Relaxed structures: Cmcm Sr2Ta2O7(010) on I-42m Cu2ZnGeSe4(101)

3 cells of Sr2Ta2O7(010) on 2 of Cu2ZnGeSe4(101), with [001] along [010]; the film is strained by +4.9% and −2.2% in the plane and −0.8% along its normal. The learned potential PET-MAD placed the film on the substrate, for up to three pairs of terminations. DFT then relaxed up to 6 Å on each side of the interface, with the rest of the substrate held and the rest of the film rigid, and the same atoms of each slab alone.

The interface (20 Cu, 10 Ge, 84 O, 40 Se, 24 Sr, 24 Ta and 10 Zn atoms), relaxed in r2SCAN+rVV10:
212
Lattice="5.5615 0 0 0 12.4476 0 0 0 64.8" pbc="T T F"
Se 1.168 5.478 6.874
Se 3.949 11.702 6.874
Se 4.241 3.115 7.879
Se 1.46 9.339 7.879
Ge 3.187 1.028 7.994
Ge 0.407 7.252 7.994
Cu 2.768 4.892 8.597
Cu 5.549 11.116 8.597
Se 1.307 0.586 9.325
Se 4.087 6.81 9.325
Zn 5.557 2.623 9.902
Zn 2.777 8.846 9.902
Se 1.454 4.463 10.564
Se 4.235 10.687 10.564
Cu 2.766 0.043 11.161
Cu 5.547 6.267 11.161
Se 4.156 1.877 11.827
Se 1.376 8.101 11.827
Ge 2.781 3.751 12.425
Ge 0 9.975 12.425
Se 4.144 5.648 13.001
Se 1.363 11.871 13.001
Cu 0 1.26 13.668
Cu 2.781 7.484 13.668
Se 1.417 3.072 14.288
Se 4.198 9.296 14.288
Zn 0 4.993 14.912
Zn 2.781 11.217 14.912
Se 4.198 0.69 15.537
Se 1.417 6.914 15.537
Cu 2.781 2.502 16.156
Cu 0 8.726 16.156
Se 4.144 4.339 16.823
Se 1.363 10.562 16.823
Ge 0 0.012 17.4
Ge 2.781 6.236 17.4
Se 1.363 1.909 17.977
Se 4.144 8.132 17.977
Cu 0 3.745 18.644
Cu 2.781 9.969 18.644
Se 1.417 5.557 19.263
Se 4.198 11.781 19.263
Zn 2.781 1.254 19.888
Zn 0 7.478 19.888
Se 4.198 3.175 20.513
Se 1.417 9.399 20.513
Cu 2.781 4.987 21.132
Cu 0 11.211 21.132
Se 1.363 0.6 21.799
Se 4.144 6.824 21.799
Ge 0 2.497 22.376
Ge 2.781 8.72 22.376
Se 1.363 4.393 22.953
Se 4.144 10.617 22.953
Cu 2.781 0.006 23.62
Cu 0 6.23 23.62
Se 4.198 1.818 24.239
Se 1.417 8.042 24.239
Zn 2.781 3.739 24.863
Zn 0 9.963 24.863
Se 4.198 5.66 25.488
Se 1.417 11.884 25.488
Cu 2.74 7.428 26.127
Cu 5.519 1.227 26.16
Se 4.13 9.285 26.721
Se 1.396 3.046 26.777
Ge 2.803 11.19 27.315
Ge 0.004 4.9 27.355
Se 1.268 6.893 27.916
Se 4.081 0.687 27.998
Cu 5.278 8.628 28.677
Cu 2.598 2.481 28.779
Se 1.303 10.532 29.098
Se 4.169 4.287 29.246
Zn 3.177 6.517 29.344
Zn 0.432 0.357 29.502
Cu 2.967 9.32 29.997
Se 1.452 1.972 30.782
Se 4.468 7.88 30.767
Cu 5.366 3.637 31.132
O 5.005 3.826 33.027
O 1.97 7.793 33.171
O 4.89 11.909 33.232
Sr 3.592 1.651 33.261
Sr 3.312 9.975 33.302
O 2.149 12.124 33.296
O 2.26 3.756 33.459
O 4.704 8.015 33.636
Sr 3.493 5.915 33.758
Ta 0.717 3.829 34.421
Ta 0.708 12.141 34.409
Ta 0.744 8.033 34.502
O 0.557 1.664 34.63
O 0.628 5.763 34.721
O 0.959 9.967 34.73
O 4.849 3.683 36.026
O 2.229 7.679 36.004
O 4.918 11.955 36.108
O 2.015 12.119 36.141
O 1.975 3.709 36.173
O 5.115 7.917 36.288
Sr 0.696 1.754 37.288
Ta 3.486 3.817 37.338
Sr 0.744 5.891 37.323
Ta 3.533 7.982 37.348
Sr 0.715 10.11 37.336
Ta 3.484 12.143 37.329
O 3.526 1.617 37.523
O 3.537 5.74 37.507
O 3.44 9.904 37.481
O 4.874 3.646 38.827
O 2.096 3.658 38.801
O 2.096 7.807 38.801
O 4.874 7.795 38.827
O 4.874 11.945 38.827
O 2.096 11.957 38.801
O 0.718 1.604 40.098
O 0.718 5.753 40.098
O 0.718 9.903 40.098
Sr 3.5 1.686 40.307
Ta 0.716 3.822 40.283
Sr 3.5 5.835 40.307
Ta 0.716 7.971 40.283
Sr 3.5 9.984 40.307
Ta 0.716 12.12 40.283
O 2.165 3.695 41.501
O 4.844 3.742 41.521
O 2.165 7.845 41.501
O 4.844 7.891 41.521
O 2.165 11.994 41.501
O 4.844 12.04 41.521
O 3.497 1.649 42.911
O 3.497 5.798 42.911
O 3.497 9.947 42.911
Ta 3.496 3.6 43.154
Ta 3.496 7.749 43.154
Ta 3.496 11.898 43.154
O 2.14 3.718 44.407
O 4.845 3.688 44.418
O 4.845 7.837 44.418
O 2.14 7.867 44.407
O 2.14 12.016 44.407
O 4.845 11.986 44.418
Sr 0.711 1.617 44.523
Sr 0.711 5.766 44.523
Sr 0.711 9.915 44.523
Sr 3.49 3.732 46.587
Sr 3.49 7.881 46.587
Sr 3.49 12.03 46.587
O 2.062 1.629 46.698
O 4.915 1.66 46.702
O 2.062 5.779 46.698
O 4.915 5.809 46.702
O 2.062 9.928 46.698
O 4.915 9.958 46.702
Ta 0.711 1.76 47.96
Ta 0.711 5.909 47.96
Ta 0.711 10.058 47.96
O 0.715 3.694 48.206
O 0.715 7.843 48.206
O 0.715 11.992 48.206
O 2.067 1.622 49.595
O 4.947 1.588 49.611
O 4.947 5.737 49.611
O 2.067 5.771 49.595
O 2.067 9.92 49.595
O 4.947 9.886 49.611
Ta 3.499 1.711 50.829
Sr 0.722 3.782 50.803
Ta 3.499 5.86 50.829
Sr 0.722 7.931 50.803
Ta 3.499 10.01 50.829
Sr 0.722 12.081 50.803
O 3.5 3.666 51.013
O 3.5 7.815 51.013
O 3.5 11.964 51.013
O 2.096 1.583 52.288
O 4.874 1.571 52.314
O 2.096 5.733 52.288
O 4.874 5.721 52.314
O 2.096 9.882 52.288
O 4.874 9.87 52.314
O 0.718 3.679 53.585
O 0.718 7.828 53.585
O 0.718 11.977 53.585
Ta 0.72 1.76 53.766
Sr 3.505 3.826 53.816
Ta 0.72 5.91 53.766
Sr 3.505 7.975 53.816
Ta 0.72 10.059 53.766
Sr 3.505 12.124 53.816
O 2.238 1.636 54.906
O 2.238 5.786 54.906
O 2.238 9.935 54.906
O 4.932 1.617 55.084
O 4.932 5.766 55.084
O 4.932 9.916 55.084
O 3.465 3.725 56.419
O 3.465 7.875 56.419
O 3.465 12.024 56.419
Ta 3.389 1.745 56.703
Ta 3.389 5.894 56.703
Ta 3.389 10.043 56.703
Sr 0.501 3.776 57.424
Sr 0.501 7.925 57.424
Sr 0.501 12.074 57.424
O 1.878 1.683 57.713
O 1.878 5.833 57.713
O 1.878 9.982 57.713
O 4.741 1.676 57.925
O 4.741 5.825 57.925
O 4.741 9.975 57.925

The strained slab of Cmcm Sr2Ta2O7(010) alone (84 O, 24 Sr and 24 Ta atoms), relaxed in r2SCAN+rVV10:
132
Lattice="5.5615 0 0 0 12.4476 0 0 0 38.4" pbc="T T F"
O 1.992 3.74 6.834
O 1.992 7.89 6.834
O 1.992 12.039 6.834
O 4.704 3.747 7.036
O 4.704 7.897 7.036
O 4.704 12.046 7.036
Sr 3.325 1.692 7.286
Sr 3.325 5.842 7.286
Sr 3.325 9.991 7.286
Ta 0.645 3.813 8.059
Ta 0.645 7.962 8.059
Ta 0.645 12.111 8.059
O 0.714 1.647 8.343
O 0.714 5.796 8.343
O 0.714 9.945 8.343
O 2.158 3.681 9.677
O 2.158 7.831 9.677
O 2.158 11.98 9.677
O 5.033 3.707 9.845
O 5.033 7.856 9.845
O 5.033 12.006 9.845
Sr 0.739 1.749 10.946
Sr 0.739 5.899 10.946
Sr 0.739 10.048 10.946
Ta 3.515 3.822 10.985
Ta 3.515 7.971 10.985
Ta 3.515 12.12 10.985
O 3.508 1.603 11.141
O 3.508 5.752 11.141
O 3.508 9.901 11.141
O 2.115 3.652 12.444
O 2.115 7.801 12.444
O 2.115 11.95 12.444
O 4.893 3.64 12.47
O 4.893 7.789 12.47
O 4.893 11.938 12.47
O 0.737 1.598 13.741
O 0.737 5.747 13.741
O 0.737 9.896 13.741
Ta 0.735 3.815 13.927
Ta 0.735 7.964 13.927
Ta 0.735 12.114 13.927
Sr 3.518 1.679 13.951
Sr 3.518 5.828 13.951
Sr 3.518 9.978 13.951
O 2.184 3.689 15.144
O 2.184 7.838 15.144
O 2.184 11.987 15.144
O 4.863 3.735 15.164
O 4.863 7.885 15.164
O 4.863 12.034 15.164
O 3.515 1.643 16.555
O 3.515 5.792 16.555
O 3.515 9.941 16.555
Ta 3.515 3.593 16.797
Ta 3.515 7.743 16.797
Ta 3.515 11.892 16.797
O 2.159 3.712 18.05
O 2.159 7.861 18.05
O 2.159 12.01 18.05
O 4.864 3.682 18.061
O 4.864 7.831 18.061
O 4.864 11.98 18.061
Sr 0.73 1.611 18.167
Sr 0.73 5.76 18.167
Sr 0.73 9.909 18.167
Sr 3.509 3.726 20.23
Sr 3.509 7.875 20.23
Sr 3.509 12.024 20.23
O 2.081 1.623 20.341
O 4.934 1.653 20.345
O 2.081 5.772 20.341
O 4.934 5.803 20.345
O 2.081 9.921 20.341
O 4.934 9.952 20.345
Ta 0.73 1.753 21.603
Ta 0.73 5.902 21.603
Ta 0.73 10.052 21.603
O 0.734 3.687 21.85
O 0.734 7.837 21.85
O 0.734 11.986 21.85
O 2.085 1.615 23.238
O 2.085 5.765 23.238
O 2.085 9.914 23.238
O 4.966 1.581 23.254
O 4.966 5.73 23.254
O 4.966 9.88 23.254
Sr 0.741 3.776 24.446
Sr 0.741 7.925 24.446
Sr 0.741 12.074 24.446
Ta 3.518 1.705 24.473
Ta 3.518 5.854 24.473
Ta 3.518 10.003 24.473
O 3.519 3.659 24.656
O 3.519 7.809 24.656
O 3.519 11.958 24.656
O 2.115 1.577 25.931
O 2.115 5.726 25.931
O 2.115 9.876 25.931
O 4.893 1.565 25.957
O 4.893 5.714 25.957
O 4.893 9.864 25.957
O 0.737 3.672 27.229
O 0.737 7.822 27.229
O 0.737 11.971 27.229
Ta 0.739 1.754 27.409
Ta 0.739 5.903 27.409
Ta 0.739 10.052 27.409
Sr 3.524 3.82 27.459
Sr 3.524 7.969 27.459
Sr 3.524 12.118 27.459
O 2.257 1.63 28.549
O 2.257 5.779 28.549
O 2.257 9.928 28.549
O 4.951 1.611 28.727
O 4.951 5.76 28.727
O 4.951 9.909 28.727
O 3.484 3.719 30.062
O 3.484 7.868 30.062
O 3.484 12.017 30.062
Ta 3.407 1.739 30.347
Ta 3.407 5.888 30.347
Ta 3.407 10.037 30.347
Sr 0.52 3.769 31.068
Sr 0.52 7.918 31.068
Sr 0.52 12.068 31.068
O 1.897 1.677 31.356
O 1.897 5.826 31.356
O 1.897 9.976 31.356
O 4.76 1.67 31.568
O 4.76 5.819 31.568
O 4.76 9.968 31.568

The interface (20 Cu, 10 Ge, 84 O, 40 Se, 24 Sr, 24 Ta and 10 Zn atoms), relaxed in r2SCAN+rVV10:
212
Lattice="5.5615 0 0 0 12.4476 0 0 0 64.8" pbc="T T F"
Se 4.385 4.56 6.876
Se 1.604 10.784 6.876
Cu 2.961 3.06 7.697
Cu 0.181 9.284 7.697
Zn 3.206 5.93 8.348
Zn 0.425 12.154 8.348
Se 1.289 1.983 8.761
Se 4.07 8.207 8.761
Cu 5.196 3.893 9.025
Cu 2.415 10.116 9.025
Se 1.263 5.602 9.829
Se 4.044 11.826 9.829
Ge 2.793 1.331 10.511
Ge 0.013 7.555 10.511
Se 4.142 3.213 11.081
Se 1.361 9.437 11.081
Cu 2.713 5.056 11.652
Cu 5.494 11.279 11.652
Se 1.417 0.587 12.337
Se 4.198 6.811 12.337
Zn 0 2.508 12.962
Zn 2.781 8.732 12.962
Se 1.417 4.429 13.587
Se 4.198 10.653 13.587
Cu 2.781 0.018 14.206
Cu 0 6.241 14.206
Se 4.144 1.854 14.873
Se 1.363 8.078 14.873
Ge 2.781 3.751 15.45
Ge 0 9.975 15.45
Se 4.144 5.648 16.027
Se 1.363 11.871 16.027
Cu 0 1.26 16.694
Cu 2.781 7.484 16.694
Se 1.417 3.072 17.313
Se 4.198 9.296 17.313
Zn 0 4.993 17.938
Zn 2.781 11.217 17.938
Se 4.198 0.69 18.563
Se 1.417 6.914 18.563
Cu 2.781 2.502 19.182
Cu 0 8.726 19.182
Se 4.144 4.339 19.849
Se 1.363 10.562 19.849
Ge 0 0.012 20.426
Ge 2.781 6.236 20.426
Se 1.363 1.909 21.002
Se 4.144 8.132 21.002
Cu 0 3.745 21.669
Cu 2.781 9.969 21.669
Se 1.417 5.557 22.288
Se 4.198 11.781 22.288
Zn 2.781 1.254 22.913
Zn 0 7.478 22.913
Se 4.198 3.175 23.538
Se 1.417 9.399 23.538
Cu 2.781 4.987 24.157
Cu 0 11.211 24.157
Se 1.363 0.6 24.824
Se 4.144 6.824 24.824
Ge 0 2.497 25.401
Ge 2.781 8.72 25.401
Se 4.129 10.611 25.939
Se 1.357 4.378 26.055
Cu 5.435 6.144 26.784
Cu 2.764 12.443 26.757
Se 1.472 7.936 27.231
Se 4.208 1.904 27.276
Zn 0.013 9.763 27.767
Zn 2.719 3.784 28.105
Se 1.011 11.961 28.349
Se 4.215 5.608 28.807
Ge 3.14 11.521 29.127
Cu 0.117 1.61 29.222
Cu 2.864 7.549 29.157
Se 4.152 9.466 29.717
Se 1.541 3.202 30.229
Se 3.867 0.731 30.477
Ge 0.318 5.22 30.702
Se 1.12 7.378 30.777
O 5.315 5.067 32.478
Sr 3.702 7.387 32.633
O 5.096 1.13 33.033
O 2.329 9.399 33.046
O 5.059 9.354 32.994
Sr 3.793 11.408 33.051
O 2.37 0.991 33.153
Sr 3.66 3.031 33.228
O 2.513 5.247 33.187
Ta 0.972 5.151 34.131
Ta 0.896 0.892 34.213
Ta 0.89 9.225 34.152
O 0.903 3.238 34.376
O 0.814 7.24 34.363
O 0.779 11.415 34.455
O 4.954 5.221 35.685
O 5.053 1.156 35.833
O 2.147 1.133 35.893
O 2.079 5.232 35.882
O 5.093 9.338 35.855
O 2.172 9.36 35.855
Sr 0.849 3.052 37.012
Ta 3.622 5.12 37.038
Sr 0.835 7.191 37.015
Ta 3.635 9.238 37.045
Sr 0.853 11.293 37.047
Ta 3.631 0.957 37.063
O 3.625 3.202 37.228
O 3.628 7.311 37.236
O 3.639 11.479 37.194
O 2.219 1.127 38.51
O 4.997 1.139 38.536
O 2.219 5.276 38.51
O 4.997 5.288 38.536
O 2.219 9.425 38.51
O 4.997 9.437 38.536
O 0.841 3.181 39.807
O 0.841 7.33 39.807
O 0.841 11.479 39.807
Ta 0.839 0.964 39.993
Sr 3.623 3.1 40.017
Ta 0.839 5.113 39.993
Sr 3.623 7.249 40.017
Ta 0.839 9.262 39.993
Sr 3.623 11.398 40.017
O 4.967 1.043 41.23
O 2.288 1.09 41.21
O 2.288 5.239 41.21
O 4.967 5.192 41.23
O 4.967 9.342 41.23
O 2.288 9.388 41.21
O 3.619 3.136 42.621
O 3.619 7.285 42.621
O 3.619 11.434 42.621
Ta 3.619 1.185 42.863
Ta 3.619 5.335 42.863
Ta 3.619 9.484 42.863
O 2.263 1.067 44.116
O 4.968 1.097 44.127
O 2.263 5.216 44.116
O 4.968 5.246 44.127
O 2.263 9.366 44.116
O 4.968 9.396 44.127
Sr 0.834 3.168 44.233
Sr 0.834 7.317 44.233
Sr 0.834 11.466 44.233
Sr 3.613 1.053 46.296
Sr 3.613 5.202 46.296
Sr 3.613 9.351 46.296
O 5.038 3.125 46.411
O 2.185 3.156 46.407
O 2.185 7.305 46.407
O 5.038 7.274 46.411
O 5.038 11.424 46.411
O 2.185 11.454 46.407
Ta 0.834 3.025 47.669
Ta 0.834 7.175 47.669
Ta 0.834 11.324 47.669
O 0.838 1.091 47.916
O 0.838 5.24 47.916
O 0.838 9.39 47.916
O 2.189 3.163 49.304
O 5.07 3.197 49.32
O 2.189 7.312 49.304
O 5.07 7.347 49.32
O 2.189 11.462 49.304
O 5.07 11.496 49.32
Sr 0.845 1.003 50.512
Ta 3.622 3.074 50.538
Sr 0.845 5.152 50.512
Ta 3.622 7.223 50.538
Sr 0.845 9.301 50.512
Ta 3.622 11.372 50.538
O 3.623 1.119 50.722
O 3.623 5.269 50.722
O 3.623 9.418 50.722
O 2.219 3.202 51.997
O 4.997 3.214 52.023
O 2.219 7.351 51.997
O 4.997 7.363 52.023
O 2.219 11.5 51.997
O 4.997 11.512 52.023
O 0.841 1.106 53.294
O 0.841 5.255 53.294
O 0.841 9.405 53.294
Sr 3.628 0.959 53.525
Ta 0.843 3.025 53.475
Sr 3.628 5.108 53.525
Ta 0.843 7.174 53.475
Sr 3.628 9.258 53.525
Ta 0.843 11.323 53.475
O 2.361 3.149 54.615
O 2.361 7.298 54.615
O 2.361 11.447 54.615
O 5.055 3.168 54.793
O 5.055 7.317 54.793
O 5.055 11.466 54.793
O 3.588 1.06 56.128
O 3.588 5.209 56.128
O 3.588 9.358 56.128
Ta 3.512 3.04 56.413
Ta 3.512 7.189 56.413
Ta 3.512 11.338 56.413
Sr 0.624 1.009 57.134
Sr 0.624 5.159 57.134
Sr 0.624 9.308 57.134
O 2.001 3.102 57.422
O 2.001 7.251 57.422
O 2.001 11.4 57.422
O 4.864 3.109 57.634
O 4.864 7.258 57.634
O 4.864 11.407 57.634
